Relaxed structures: P63/mmc Sr(0001) on Pm-3m NbIr3(111)

7 cells of Sr(0001) on 4 of NbIr3(111), with [41-50] along [10-1]; the film is strained by −2.8% and −2.8% in the plane and +0.3% along its normal. The learned potential PET-MAD placed the film on the substrate, for up to three pairs of terminations. DFT then relaxed up to 6 Å on each side of the interface, with the rest of the substrate held and the rest of the film rigid, and the same atoms of each slab alone.

The interface (Ir72Nb24Sr28), relaxed in r2SCAN+rVV10:
124
Lattice="10.9962 0 0 -5.4981 9.523 0 0 0 38.4" pbc="T T F"
Ir 0.002 1.622 6.98
Nb 2.752 1.585 6.962
Ir 5.5 1.622 6.98
Nb 8.25 1.585 6.962
Ir -1.345 3.947 6.982
Ir 1.343 3.946 6.98
Ir 4.153 3.947 6.982
Ir 6.841 3.946 6.98
Nb 0.003 6.347 6.962
Nb 5.501 6.347 6.962
Ir -2.747 6.383 6.98
Ir 2.751 6.383 6.98
Ir -4.094 8.708 6.982
Ir -1.406 8.708 6.98
Ir 1.404 8.708 6.982
Ir 4.092 8.708 6.98
Nb -0.004 3.176 9.105
Nb 5.494 3.176 9.105
Nb -2.753 7.938 9.105
Nb 2.745 7.938 9.105
Ir 1.377 0.796 9.155
Ir 4.12 0.794 9.152
Ir 6.875 0.796 9.155
Ir 9.618 0.794 9.152
Ir 2.748 3.171 9.153
Ir 8.246 3.171 9.153
Ir -1.372 5.558 9.155
Ir 1.37 5.555 9.152
Ir 4.126 5.558 9.155
Ir 6.869 5.555 9.152
Ir -0.001 7.932 9.153
Ir 5.497 7.932 9.153
Nb 0 0 11.408
Ir 2.749 0 11.408
Nb 5.498 0 11.408
Ir 8.247 0 11.408
Ir -1.374 2.381 11.408
Ir 1.375 2.381 11.408
Ir 4.124 2.381 11.408
Ir 6.873 2.381 11.408
Nb -2.749 4.761 11.408
Ir 0 4.761 11.408
Nb 2.749 4.761 11.408
Ir 5.498 4.761 11.408
Ir -4.124 7.142 11.408
Ir -1.374 7.142 11.408
Ir 1.375 7.142 11.408
Ir 4.124 7.142 11.408
Nb 2.751 1.585 13.594
Nb 8.251 1.586 13.6
Nb 0.002 6.344 13.6
Nb 5.503 6.346 13.601
Ir -1.377 8.726 13.65
Ir 0.003 1.591 13.651
Ir 5.499 1.592 13.651
Ir -1.368 3.963 13.65
Ir 1.371 3.963 13.652
Ir 4.13 3.963 13.651
Ir 6.87 3.964 13.651
Ir 2.751 6.349 13.654
Ir -2.747 6.352 13.652
Ir -4.115 8.724 13.652
Ir 1.379 8.727 13.652
Ir 4.124 8.726 13.654
Ir 1.361 0.788 15.855
Ir 4.137 0.782 15.851
Ir 6.866 0.804 15.891
Ir 9.629 0.808 15.884
Ir 2.753 3.188 15.855
Ir 8.246 3.168 15.874
Ir 1.37 5.542 15.888
Ir 4.135 5.54 15.885
Ir -1.37 5.557 15.874
Ir 6.871 5.555 15.874
Ir -0.015 7.929 15.884
Nb 2.75 7.936 15.912
Ir 5.513 7.936 15.89
Nb -0.008 3.172 16.04
Nb 5.504 3.184 16.038
Nb -2.742 7.923 16.042
Nb 0.011 0.006 18.044
Nb -2.741 4.756 17.961
Nb 2.758 4.751 18.043
Ir 4.082 7.166 18.047
Nb -0.005 9.512 18.039
Ir 2.747 0.035 18.074
Ir 1.412 2.363 18.081
Ir 4.101 2.354 18.075
Ir 1.418 7.166 18.061
Ir 2.752 9.472 18.059
Ir 6.861 2.382 18.183
Ir 9.603 2.361 18.193
Ir 0.005 4.754 18.186
Ir 5.489 4.785 18.202
Ir -4.127 7.147 18.194
Ir -1.349 7.133 18.196
Sr 7.89 0.843 20.756
Sr 0.453 2.587 20.804
Sr 4.619 3.063 20.807
Sr 0.759 6.473 20.758
Sr 4.918 7.02 20.764
Sr -2.526 8.684 20.797
Sr 8.15 4.776 21.009
Sr 9.787 0.237 24.433
Sr 3.398 5.635 24.41
Sr 0.291 8.459 24.447
Sr 2.658 1.603 24.559
Sr 6.619 2.966 24.557
Sr -0.499 4.364 24.555
Sr -3.65 7.026 24.554
Sr 7.345 0.701 28.097
Sr 0.276 2.061 28.097
Sr 4.203 3.422 28.097
Sr 8.13 4.782 28.097
Sr 1.061 6.143 28.097
Sr 4.989 7.503 28.097
Sr -2.08 8.863 28.097
Sr 9.703 0.252 31.567
Sr 2.634 1.612 31.567
Sr 6.562 2.973 31.567
Sr -0.507 4.333 31.567
Sr 3.42 5.694 31.567
Sr -3.649 7.054 31.567
Sr 0.278 8.415 31.567

The strained slab of P63/mmc Sr(0001) alone (Sr28), relaxed in r2SCAN+rVV10:
28
Lattice="10.9962 0 0 -5.4981 9.523 0 0 0 24" pbc="T T F"
Sr 7.363 0.701 6.767
Sr 0.294 2.062 6.767
Sr 4.221 3.422 6.767
Sr 8.149 4.783 6.767
Sr 1.079 6.143 6.767
Sr 5.007 7.503 6.767
Sr -2.062 8.864 6.767
Sr 9.714 0.248 10.235
Sr 2.645 1.608 10.235
Sr 6.573 2.969 10.235
Sr -0.497 4.329 10.235
Sr 3.431 5.69 10.235
Sr -3.638 7.05 10.235
Sr 0.289 8.41 10.235
Sr 7.35 0.694 13.763
Sr 0.281 2.054 13.763
Sr 4.208 3.415 13.763
Sr 8.136 4.775 13.763
Sr 1.067 6.135 13.763
Sr 4.994 7.496 13.763
Sr -2.075 8.856 13.763
Sr 9.709 0.245 17.233
Sr 2.64 1.605 17.233
Sr 6.567 2.966 17.233
Sr -0.502 4.326 17.233
Sr 3.425 5.686 17.233
Sr -3.644 7.047 17.233
Sr 0.283 8.407 17.233
